Relaxed structures: Immm Na2PtO2(011) on I-42d AgAlS2(101)

6 cells of Na2PtO2(011) on 3 of AgAlS2(101), with [100] along [11-1]; the film is strained by +5.0% and −2.0% in the plane and −0.2% along its normal. The learned potential PET-MAD placed the film on the substrate, for up to three pairs of terminations. DFT then relaxed up to 6 Å on each side of the interface, with the rest of the substrate held and the rest of the film rigid, and the same atoms of each slab alone.

The interface (24 Ag, 24 Al, 60 Na, 60 O, 30 Pt and 48 S atoms), relaxed in r2SCAN+rVV10:
246
Lattice="-2.8537 5.8781 0 -14.2687 -5.8781 0 0 0 53.76" pbc="T T F"
S -12.908 0.353 7.296
S -7.201 0.353 7.296
S -1.493 0.353 7.296
S -15.891 -1.905 8.097
S -10.184 -1.905 8.097
S -7.33 3.973 8.097
Al -11.052 -3.907 8.312
Al -8.199 1.971 8.312
Al -2.491 1.971 8.312
Al -11.438 -0.205 8.847
Al -5.731 -0.205 8.847
Al -2.877 5.673 8.847
S -12.953 -4.277 9.368
S -10.099 1.601 9.368
S -4.392 1.601 9.368
Ag -14.404 -2.293 10.107
Ag -8.697 -2.293 10.107
Ag -5.843 3.585 10.107
S -12.578 -0.624 10.776
S -6.87 -0.624 10.776
S -4.016 5.254 10.776
Ag -11.41 -4.684 11.356
Ag -8.556 1.194 11.356
Ag -2.849 1.194 11.356
S -15.696 -2.743 12.245
S -9.988 -2.743 12.245
S -7.134 3.135 12.245
Al -11.415 -1.049 12.649
Al -5.707 -1.049 12.649
Al -2.854 4.829 12.649
S -13.094 -5.112 13.273
S -10.24 0.767 13.273
S -4.532 0.767 13.273
Al -14.269 -3.296 13.896
Al -8.561 -3.296 13.896
Al -5.707 2.582 13.896
S -12.842 -1.602 14.3
S -7.134 -1.602 14.3
S -4.281 4.276 14.3
Ag -14.269 0.336 15.144
Ag -8.561 0.336 15.144
Ag -2.854 0.336 15.144
S -9.736 -3.726 15.767
S -6.883 2.152 15.767
S -1.175 2.152 15.767
Ag -11.415 -1.91 16.391
Ag -5.707 -1.91 16.391
Ag -2.854 3.968 16.391
S -15.696 0.028 17.235
S -9.988 0.028 17.235
S -4.281 0.028 17.235
Al -14.269 -4.156 17.639
Al -11.415 1.722 17.639
Al -5.707 1.722 17.639
S -13.094 -2.341 18.262
S -7.386 -2.341 18.262
S -4.532 3.538 18.262
Al -14.269 -0.525 18.886
Al -8.561 -0.525 18.886
Al -2.854 -0.525 18.886
S -12.842 1.169 19.29
S -7.134 1.169 19.29
S -1.427 1.169 19.29
Ag -11.415 -2.771 20.134
Ag -8.561 3.107 20.134
Ag -2.854 3.107 20.134
S -15.444 -0.955 20.757
S -9.736 -0.955 20.757
S -4.029 -0.955 20.757
Ag -11.403 0.847 21.349
Ag -14.359 -5.096 21.447
Ag -5.741 0.825 21.414
S -12.831 -3.166 22.187
S -10.015 2.804 22.175
S -4.308 2.831 22.16
Al -14.231 -1.461 22.602
Al -8.576 -1.401 22.644
Al -5.746 4.481 22.64
S -13.052 0.364 23.198
S -7.431 0.44 23.278
S -1.801 0.452 23.323
Al -11.415 -3.709 23.867
Al -8.639 2.28 23.875
Al -2.951 2.352 23.885
S -7.255 4.036 24.244
S -15.618 -1.98 24.309
S -10.008 -1.979 24.303
Ag -14.033 -5.633 24.609
Ag -11.145 0.29 24.757
Ag -5.478 0.43 24.833
S -12.277 -4.385 25.775
S -9.553 1.82 25.817
S -4.056 2.176 25.76
Ag -14.365 -3.06 26.204
Ag -8.969 -3.038 26.309
Ag -6.277 3.21 26.381
Na -13.169 -0.028 27.623
Na -3.901 4.739 27.617
Na -6.37 -2.05 27.707
Na -7.866 0.77 27.7
Na -11.665 -2.893 27.836
Na -2.567 1.776 27.841
O -9.619 -3.77 28.387
O -11.067 -0.814 28.439
O -5.807 0.057 28.446
O -0.544 1.052 28.434
O -7.22 2.995 28.41
O -1.966 3.998 28.451
Pt -14.493 -2.828 28.969
Pt -9.307 -1.776 28.966
Pt -4.047 -0.892 28.977
Pt -15.94 0.095 29.029
Pt -10.753 1.133 29.029
Pt -5.487 2.021 29.026
O -7.569 -2.746 29.549
O -14.183 -0.862 29.547
O -5.145 4.026 29.518
O -12.772 -3.794 29.582
O -9.014 0.166 29.582
O -3.76 1.056 29.598
Na -12.136 -1.556 30.341
Na -6.914 -0.602 30.332
Na -1.646 0.292 30.315
Na -13.55 1.332 30.306
Na -8.347 2.331 30.306
Na -3.103 3.291 30.321
Na -8.174 -3.09 31.746
Na -5.797 3.751 31.735
Na -13.398 -4.081 31.759
Na -14.84 -1.117 31.751
Na -9.608 -0.132 31.77
Na -4.368 0.822 31.773
O -12.752 -1.881 32.499
O -7.519 -0.901 32.498
O -2.283 0.077 32.493
O -14.171 1.06 32.49
O -8.942 2.041 32.49
O -3.712 3.018 32.494
Pt -11.013 -2.845 33.069
Pt -5.781 -1.865 33.069
Pt -12.44 0.094 33.069
Pt -7.208 1.074 33.069
Pt -1.976 2.054 33.069
Pt -3.403 4.993 33.069
O -14.519 -4.802 33.661
O -9.287 -3.822 33.661
O -15.945 -1.863 33.661
O -10.714 -0.883 33.661
O -5.482 0.097 33.661
O -6.909 3.036 33.661
Na -13.855 -2.584 34.373
Na -8.623 -1.604 34.373
Na -3.391 -0.625 34.373
Na -15.282 0.355 34.373
Na -10.05 1.335 34.373
Na -4.818 2.314 34.373
Na -9.892 -4.04 35.847
Na -11.319 -1.101 35.847
Na -6.087 -0.121 35.847
Na -0.855 0.859 35.847
Na -7.514 2.818 35.847
Na -2.282 3.798 35.847
O -14.463 -2.802 36.558
O -9.231 -1.823 36.558
O -3.999 -0.843 36.558
O -15.89 0.136 36.558
O -10.658 1.116 36.558
O -5.426 2.096 36.558
Pt -12.736 -3.779 37.146
Pt -7.504 -2.799 37.146
Pt -14.163 -0.84 37.146
Pt -8.931 0.14 37.146
Pt -3.699 1.12 37.146
Pt -5.126 4.059 37.146
O -12.437 -1.817 37.737
O -7.205 -0.837 37.737
O -1.973 0.142 37.737
O -13.864 1.122 37.737
O -8.632 2.102 37.737
O -3.4 3.082 37.737
Na -10.346 -2.538 38.45
Na -5.114 -1.559 38.45
Na -11.773 0.401 38.45
Na -6.541 1.38 38.45
Na -1.309 2.36 38.45
Na -2.736 5.299 38.45
Na -13.042 -2.035 39.924
Na -7.81 -1.055 39.924
Na -2.578 -0.075 39.924
Na -14.469 0.904 39.924
Na -9.237 1.884 39.924
Na -4.005 2.864 39.924
O -10.954 -2.757 40.635
O -5.722 -1.777 40.635
O -12.381 0.182 40.635
O -7.149 1.162 40.635
O -1.917 2.142 40.635
O -3.344 5.081 40.635
Pt -14.459 -4.713 41.222
Pt -9.227 -3.733 41.222
Pt -15.886 -1.774 41.222
Pt -10.654 -0.794 41.222
Pt -5.422 0.186 41.222
Pt -6.849 3.125 41.222
O -14.16 -2.751 41.814
O -8.928 -1.771 41.814
O -3.696 -0.792 41.814
O -15.587 0.188 41.814
O -10.355 1.168 41.814
O -5.123 2.148 41.814
Na -12.057 -3.49 42.531
Na -6.825 -2.51 42.531
Na -13.484 -0.551 42.531
Na -8.252 0.429 42.531
Na -3.02 1.408 42.531
Na -4.447 4.347 42.531
Na -14.743 -3.004 43.977
Na -9.511 -2.024 43.977
Na -4.28 -1.044 43.977
Na -16.17 -0.065 43.977
Na -10.938 0.915 43.977
Na -5.707 1.895 43.977
O -12.655 -3.735 44.728
O -7.423 -2.755 44.728
O -14.082 -0.795 44.728
O -8.85 0.184 44.728
O -3.618 1.164 44.728
O -5.045 4.103 44.728
Pt -12.348 -1.764 45.303
Pt -7.116 -0.784 45.303
Pt -1.885 0.196 45.303
Pt -13.775 1.175 45.303
Pt -8.543 2.155 45.303
Pt -3.311 3.135 45.303
O -10.616 -2.73 45.895
O -5.384 -1.75 45.895
O -12.043 0.209 45.895
O -6.811 1.189 45.895
O -1.579 2.168 45.895
O -3.006 5.108 45.895
Na -13.818 -4.497 46.511
Na -8.586 -3.518 46.511
Na -15.245 -1.558 46.511
Na -10.013 -0.579 46.511
Na -4.781 0.401 46.511
Na -6.208 3.34 46.511

The strained slab of Immm Na2PtO2(011) alone (60 Na, 60 O and 30 Pt atoms), relaxed in r2SCAN+rVV10:
150
Lattice="-2.8537 5.8781 0 -14.2687 -5.8781 0 0 0 32" pbc="T T F"
Na -11.604 -3.01 6.641
Na -6.372 -2.031 6.64
Na -13.031 -0.071 6.641
Na -7.799 0.908 6.64
Na -2.567 1.887 6.641
Na -3.994 4.826 6.64
O -9.581 -3.805 7.255
O -11.008 -0.866 7.255
O -5.776 0.114 7.255
O -0.544 1.092 7.255
O -7.203 3.053 7.254
O -1.971 4.031 7.255
Pt -14.499 -2.808 7.83
Pt -9.267 -1.827 7.83
Pt -4.036 -0.847 7.83
Pt -15.926 0.131 7.83
Pt -10.694 1.112 7.83
Pt -5.462 2.091 7.83
O -12.763 -3.774 8.417
O -7.532 -2.793 8.417
O -14.19 -0.835 8.417
O -8.959 0.146 8.417
O -3.728 1.126 8.418
O -5.154 4.065 8.417
Na -12.107 -1.579 9.176
Na -6.876 -0.596 9.176
Na -1.645 0.384 9.177
Na -13.534 1.36 9.176
Na -8.303 2.343 9.177
Na -3.072 3.323 9.177
Na -13.371 -4.047 10.607
Na -8.14 -3.068 10.606
Na -14.798 -1.109 10.606
Na -9.566 -0.13 10.606
Na -4.335 0.85 10.607
Na -5.761 3.79 10.606
O -12.709 -1.856 11.347
O -7.477 -0.876 11.347
O -2.246 0.103 11.347
O -14.136 1.083 11.347
O -8.904 2.063 11.347
O -3.672 3.042 11.347
Pt -10.971 -2.82 11.918
Pt -5.739 -1.84 11.918
Pt -12.398 0.119 11.918
Pt -7.166 1.099 11.918
Pt -1.934 2.079 11.918
Pt -3.361 5.018 11.918
O -14.477 -4.777 12.51
O -9.245 -3.797 12.51
O -15.904 -1.838 12.51
O -10.672 -0.858 12.51
O -5.44 0.122 12.51
O -6.867 3.061 12.51
Na -13.813 -2.559 13.222
Na -8.581 -1.579 13.222
Na -3.35 -0.6 13.222
Na -15.24 0.38 13.222
Na -10.008 1.36 13.222
Na -4.776 2.339 13.222
Na -9.851 -4.015 14.697
Na -11.277 -1.076 14.697
Na -6.045 -0.096 14.697
Na -0.814 0.884 14.697
Na -7.472 2.843 14.697
Na -2.241 3.823 14.697
O -14.421 -2.777 15.407
O -9.189 -1.798 15.407
O -3.958 -0.818 15.407
O -15.848 0.161 15.407
O -10.616 1.141 15.407
O -5.385 2.121 15.407
Pt -12.694 -3.754 15.995
Pt -7.462 -2.774 15.995
Pt -14.121 -0.815 15.995
Pt -8.889 0.165 15.995
Pt -3.657 1.145 15.995
Pt -5.084 4.084 15.995
O -12.395 -1.792 16.586
O -7.163 -0.812 16.586
O -1.931 0.167 16.586
O -13.822 1.147 16.586
O -8.59 2.127 16.586
O -3.358 3.107 16.586
Na -10.305 -2.513 17.299
Na -5.073 -1.534 17.299
Na -11.731 0.426 17.299
Na -6.5 1.405 17.299
Na -1.268 2.385 17.299
Na -2.695 5.324 17.299
Na -13.001 -2.01 18.773
Na -7.769 -1.03 18.773
Na -2.537 -0.05 18.773
Na -14.427 0.929 18.773
Na -9.195 1.909 18.773
Na -3.964 2.889 18.773
O -10.913 -2.732 19.484
O -5.681 -1.752 19.484
O -12.339 0.207 19.484
O -7.108 1.187 19.484
O -1.876 2.167 19.484
O -3.303 5.106 19.484
Pt -14.417 -4.688 20.071
Pt -9.185 -3.708 20.071
Pt -15.844 -1.749 20.071
Pt -10.612 -0.769 20.071
Pt -5.38 0.211 20.071
Pt -6.807 3.15 20.071
O -14.118 -2.726 20.663
O -8.886 -1.746 20.663
O -3.654 -0.766 20.663
O -15.545 0.213 20.663
O -10.313 1.193 20.663
O -5.081 2.173 20.663
Na -12.015 -3.465 21.38
Na -6.783 -2.485 21.38
Na -13.442 -0.526 21.38
Na -8.21 0.454 21.38
Na -2.978 1.433 21.38
Na -4.405 4.372 21.38
Na -14.702 -2.979 22.826
Na -9.47 -1.999 22.826
Na -4.238 -1.019 22.826
Na -16.128 -0.04 22.826
Na -10.897 0.94 22.826
Na -5.665 1.92 22.826
O -12.613 -3.709 23.577
O -7.381 -2.73 23.577
O -14.04 -0.77 23.577
O -8.808 0.209 23.577
O -3.576 1.189 23.577
O -5.003 4.128 23.577
Pt -12.307 -1.739 24.152
Pt -7.075 -0.759 24.152
Pt -1.843 0.221 24.152
Pt -13.733 1.2 24.152
Pt -8.502 2.18 24.152
Pt -3.27 3.16 24.152
O -10.574 -2.705 24.744
O -5.343 -1.725 24.744
O -12.001 0.234 24.744
O -6.769 1.214 24.744
O -1.538 2.193 24.744
O -2.964 5.133 24.744
Na -13.776 -4.472 25.36
Na -8.544 -3.493 25.36
Na -15.203 -1.533 25.36
Na -9.971 -0.554 25.36
Na -4.739 0.426 25.36
Na -6.166 3.365 25.36

The interface (24 Ag, 24 Al, 60 Na, 60 O, 30 Pt and 48 S atoms), relaxed in r2SCAN+rVV10:
246
Lattice="-2.8537 5.8781 0 -14.2687 -5.8781 0 0 0 53.76" pbc="T T F"
S -12.265 -3.302 7.065
S -9.411 2.576 7.065
S -3.704 2.576 7.065
Ag -14.07 -4.724 7.543
Ag -11.216 1.154 7.543
Ag -5.509 1.154 7.543
Ag -13.97 -1.991 8.324
Ag -8.263 -1.991 8.324
Ag -5.409 3.887 8.324
S -12.967 0.287 8.871
S -7.259 0.287 8.871
S -1.552 0.287 8.871
Al -11.491 -3.77 9.084
Al -8.637 2.108 9.084
Al -2.93 2.108 9.084
S -15.969 -1.994 9.81
S -10.261 -1.994 9.81
S -7.407 3.885 9.81
Al -11.41 -0.16 10.461
Al -5.703 -0.16 10.461
Al -2.849 5.718 10.461
S -12.834 -4.343 10.848
S -9.981 1.535 10.848
S -4.273 1.535 10.848
Ag -14.29 -2.425 11.685
Ag -8.582 -2.425 11.685
Ag -5.729 3.453 11.685
S -12.59 -0.619 12.32
S -6.883 -0.619 12.32
S -4.029 5.259 12.32
Ag -11.415 -4.681 12.943
Ag -8.561 1.197 12.943
Ag -2.854 1.197 12.943
S -15.696 -2.743 13.787
S -9.988 -2.743 13.787
S -7.134 3.135 13.787
Al -11.415 -1.049 14.191
Al -5.707 -1.049 14.191
Al -2.854 4.829 14.191
S -13.094 -5.112 14.815
S -10.24 0.767 14.815
S -4.532 0.767 14.815
Al -14.269 -3.296 15.438
Al -8.561 -3.296 15.438
Al -5.707 2.582 15.438
S -12.842 -1.602 15.842
S -7.134 -1.602 15.842
S -4.281 4.276 15.842
Ag -14.269 0.336 16.686
Ag -8.561 0.336 16.686
Ag -2.854 0.336 16.686
S -9.736 -3.726 17.309
S -6.883 2.152 17.309
S -1.175 2.152 17.309
Ag -11.415 -1.91 17.933
Ag -5.707 -1.91 17.933
Ag -2.854 3.968 17.933
S -15.696 0.028 18.777
S -9.988 0.028 18.777
S -4.281 0.028 18.777
Al -14.269 -4.156 19.181
Al -11.415 1.722 19.181
Al -5.707 1.722 19.181
S -13.094 -2.341 19.804
S -7.386 -2.341 19.804
S -4.532 3.538 19.804
Al -14.269 -0.525 20.428
Al -8.561 -0.525 20.428
Al -2.854 -0.525 20.428
S -12.885 1.199 20.802
S -7.166 1.189 20.803
S -1.457 1.192 20.821
Ag -11.446 -2.769 21.838
Ag -8.53 3.129 21.787
Ag -2.89 3.106 21.802
S -15.426 -0.94 22.302
S -9.779 -0.856 22.308
S -4.095 -0.804 22.293
Ag -14.525 -5.292 22.97
Ag -11.765 0.717 23.018
Ag -6.119 0.73 23.058
S -10.234 2.672 23.618
S -13.077 -3.308 23.74
S -4.593 2.698 23.652
Al -14.31 -1.457 24.219
Al -8.644 -1.398 24.206
Al -5.85 4.533 24.205
Al -11.008 -3.684 24.492
Al -8.216 2.307 24.48
Al -2.611 2.337 24.56
S -1.758 0.344 25.008
S -13.085 0.187 25.102
S -7.489 0.294 25.129
S -15.98 -1.869 25.616
S -10.071 -2.142 25.725
S -7.376 3.933 25.699
Na -6.143 -0.627 27.838
Na -0.894 0.348 27.865
Na -12.8 1.437 27.871
Na -11.426 -1.494 27.961
Na -7.53 2.305 27.963
Na -2.313 3.295 28.093
O -11.98 -3.698 28.65
O -6.723 -2.757 28.666
O -13.396 -0.744 28.71
O -8.144 0.189 28.697
O -2.913 1.16 28.683
O -4.336 4.104 28.71
Pt -13.695 -2.723 29.236
Pt -8.444 -1.779 29.233
Pt -3.216 -0.808 29.234
Pt -15.123 0.217 29.232
Pt -9.88 1.155 29.217
Pt -4.65 2.125 29.223
O -14.022 -4.706 29.741
O -4.977 0.144 29.729
O -11.626 2.118 29.746
O -15.42 -1.755 29.82
O -10.191 -0.818 29.771
O -6.388 3.091 29.773
Na -10.834 -2.987 30.523
Na -5.602 -2.01 30.524
Na -12.257 -0.028 30.547
Na -7.017 0.908 30.545
Na -1.795 1.9 30.558
Na -3.229 4.886 30.553
Na -4.324 0.459 31.948
Na -13.358 -4.423 31.954
Na -14.784 -1.487 31.982
Na -9.555 -0.515 31.962
Na -10.983 2.433 31.953
Na -5.751 3.404 31.961
O -10.215 -2.705 32.706
O -4.983 -1.725 32.706
O -11.638 0.237 32.714
O -6.406 1.215 32.712
O -1.173 2.196 32.717
O -2.601 5.137 32.718
Pt -11.948 -1.738 33.285
Pt -6.716 -0.759 33.285
Pt -1.484 0.221 33.285
Pt -13.375 1.201 33.285
Pt -8.143 2.18 33.285
Pt -2.911 3.16 33.285
O -12.247 -3.7 33.876
O -7.015 -2.721 33.876
O -13.674 -0.761 33.876
O -8.442 0.218 33.876
O -3.21 1.198 33.876
O -4.637 4.137 33.876
Na -14.338 -2.979 34.589
Na -9.106 -1.999 34.589
Na -3.874 -1.019 34.589
Na -15.764 -0.04 34.589
Na -10.532 0.94 34.589
Na -5.301 1.92 34.589
Na -11.642 -3.483 36.063
Na -6.41 -2.503 36.063
Na -13.068 -0.544 36.063
Na -7.837 0.436 36.063
Na -2.605 1.416 36.063
Na -4.032 4.355 36.063
O -13.729 -2.76 36.774
O -8.498 -1.781 36.774
O -3.266 -0.801 36.774
O -15.156 0.179 36.774
O -9.925 1.158 36.774
O -4.693 2.138 36.774
Pt -14.03 -4.723 37.361
Pt -15.457 -1.784 37.361
Pt -10.225 -0.805 37.361
Pt -4.993 0.175 37.361
Pt -11.652 2.135 37.361
Pt -6.42 3.114 37.361
O -10.524 -2.766 37.953
O -5.292 -1.787 37.953
O -11.951 0.173 37.953
O -6.719 1.152 37.953
O -1.487 2.132 37.953
O -2.914 5.071 37.953
Na -12.614 -2.045 38.666
Na -7.383 -1.065 38.666
Na -2.151 -0.086 38.666
Na -14.041 0.894 38.666
Na -8.809 1.874 38.666
Na -3.578 2.853 38.666
Na -15.15 -3.528 40.14
Na -9.918 -2.549 40.14
Na -4.687 -1.569 40.14
Na -16.577 -0.589 40.14
Na -11.345 0.39 40.14
Na -6.114 1.37 40.14
O -12.006 -1.826 40.85
O -6.774 -0.847 40.85
O -1.543 0.133 40.85
O -13.433 1.113 40.85
O -8.201 2.092 40.85
O -2.97 3.072 40.85
Pt -12.307 -3.789 41.438
Pt -7.075 -2.809 41.438
Pt -13.733 -0.85 41.438
Pt -8.502 0.129 41.438
Pt -3.27 1.109 41.438
Pt -4.697 4.048 41.438
O -14.033 -2.812 42.03
O -8.801 -1.832 42.03
O -3.569 -0.853 42.03
O -15.46 0.127 42.03
O -10.228 1.107 42.03
O -4.996 2.086 42.03
Na -10.904 -1.093 42.747
Na -5.672 -0.113 42.747
Na -0.44 0.866 42.747
Na -12.331 1.846 42.747
Na -7.099 2.826 42.747
Na -1.867 3.805 42.747
Na -13.449 -2.559 44.193
Na -8.217 -1.579 44.193
Na -2.985 -0.6 44.193
Na -14.876 0.38 44.193
Na -9.644 1.36 44.193
Na -4.412 2.339 44.193
O -14.111 -4.767 44.944
O -15.538 -1.828 44.944
O -10.306 -0.849 44.944
O -5.074 0.131 44.944
O -11.733 2.09 44.944
O -6.501 3.07 44.944
Pt -10.612 -2.82 45.519
Pt -5.38 -1.84 45.519
Pt -12.039 0.12 45.519
Pt -6.807 1.099 45.519
Pt -1.575 2.079 45.519
Pt -3.002 5.018 45.519
O -12.344 -1.853 46.11
O -7.113 -0.874 46.11
O -1.881 0.106 46.11
O -13.771 1.086 46.11
O -8.54 2.065 46.11
O -3.308 3.045 46.11
Na -12.948 -4.005 46.727
Na -7.716 -3.025 46.727
Na -14.375 -1.066 46.727
Na -9.143 -0.086 46.727
Na -3.911 0.894 46.727
Na -5.338 3.833 46.727
